Relaxed crystal structures

La2Au2Ge3 (Cmcm), relaxed in r2SCAN:
{"group": "Cmcm", "cell": {"a": 4.586, "b": 19.21, "c": 7.12}, "sites": [["La", "4c", 0, 0.0525, 0.25], ["La", "4c", 0, 0.8423, 0.25], ["Au", "8f", 0, 0.3144, 0.5535], ["Ge", "4c", 0, 0.2228, 0.25], ["Ge", "8f", 0, 0.4417, 0.0728]]}

La2AuZnGe2 (Pmm2), relaxed in r2SCAN:
{"group": "Pmm2", "cell": {"a": 4.333, "b": 4.35, "c": 7.554}, "sites": [["La", "1a", 0, 0, 0], ["La", "1b", 0, 0.5, 0.4914], ["Au", "1c", 0.5, 0, 0.3329], ["Zn", "1d", 0.5, 0.5, 0.8289], ["Ge", "1c", 0.5, 0, 0.6722], ["Ge", "1d", 0.5, 0.5, 0.1537]]}

LaAu4In2 (I4/mmm), relaxed in r2SCAN:
{"group": "I4/mmm", "cell": {"a": 7.19, "c": 5.731}, "sites": [["La", "2a", 0, 0, 0], ["Au", "8h", 0.3053, 0.3053, 0], ["In", "4d", 0, 0.5, 0.25]]}

LaAlGe (I41md), relaxed in r2SCAN:
{"group": "I4_1md", "cell": {"a": 4.377, "c": 14.759}, "sites": [["La", "4a", 0, 0, 0], ["Al", "4a", 0, 0, 0.4167], ["Ge", "4a", 0, 0, 0.5837]]}

La4Rh2Au (I-42d), relaxed in r2SCAN:
{"group": "I-42d", "cell": {"a": 9.289, "c": 8.838}, "sites": [["La", "16e", 0.0593, 0.1881, 0.3302], ["Rh", "8d", 0.3669, 0.25, 0.125], ["Au", "4a", 0, 0, 0]]}

Ca2LaAu3 (P21/m), relaxed in r2SCAN:
{"group": "P2_1/m", "cell": {"a": 11.95, "b": 4.736, "c": 5.856, "beta": 109.41}, "sites": [["La", "2e", 0.0471, 0.25, 0.2766], ["Ca", "2e", 0.3819, 0.25, 0.2801], ["Ca", "2e", 0.7072, 0.25, 0.2669], ["Au", "2e", 0.1428, 0.25, 0.8357], ["Au", "2e", 0.4729, 0.25, 0.8372], ["Au", "2e", 0.8004, 0.25, 0.8263]]}

LaY2Au3 (Cmmm), relaxed in r2SCAN:
{"group": "Cmmm", "cell": {"a": 5.125, "b": 15.708, "c": 3.622}, "sites": [["Y", "4i", 0, 0.3328, 0], ["La", "2a", 0, 0, 0], ["Au", "2c", 0.5, 0, 0.5], ["Au", "4j", 0, 0.1791, 0.5]]}

LaY2Au3 (P21/m), relaxed in r2SCAN:
{"group": "P2_1/m", "cell": {"a": 11.502, "b": 4.698, "c": 5.83, "beta": 107.43}, "sites": [["La", "2e", 0.0464, 0.25, 0.2752], ["Y", "2e", 0.3839, 0.25, 0.2824], ["Y", "2e", 0.7022, 0.25, 0.2648], ["Au", "2e", 0.154, 0.25, 0.8354], ["Au", "2e", 0.4716, 0.25, 0.8268], ["Au", "2e", 0.7883, 0.25, 0.8115]]}
